Relaxed crystal structures

BiNiO4 (I41md), relaxed in r2SCAN+U+rVV10:
{"group": "I4_1md", "cell": {"a": 6.719, "c": 6.168}, "sites": [["Bi", "4a", 0, 0, 0], ["Ni", "4a", 0, 0, 0.4931], ["O", "8b", 0, 0.3087, 0.5154], ["O", "8b", 0, 0.3131, 0.9792]]}

BiGaO4 (I41md), no spin, relaxed in r2SCAN+U+rVV10:
{"group": "I4_1md", "cell": {"a": 6.693, "c": 6.278}, "sites": [["Bi", "4a", 0, 0, 0], ["Ga", "4a", 0, 0, 0.4862], ["O", "8b", 0, 0.3012, 0.5031], ["O", "8b", 0, 0.3121, 0.9812]]}

BaGd2NiO5 (Immm), relaxed in r2SCAN+U+rVV10:
{"group": "Immm", "cell": {"a": 3.786, "b": 5.799, "c": 11.434}, "sites": [["Ba", "2a", 0, 0, 0], ["Gd", "4j", 0.5, 0, 0.2969], ["Ni", "2c", 0.5, 0.5, 0], ["O", "2d", 0.5, 0, 0.5], ["O", "8l", 0, 0.2411, 0.3531]]}
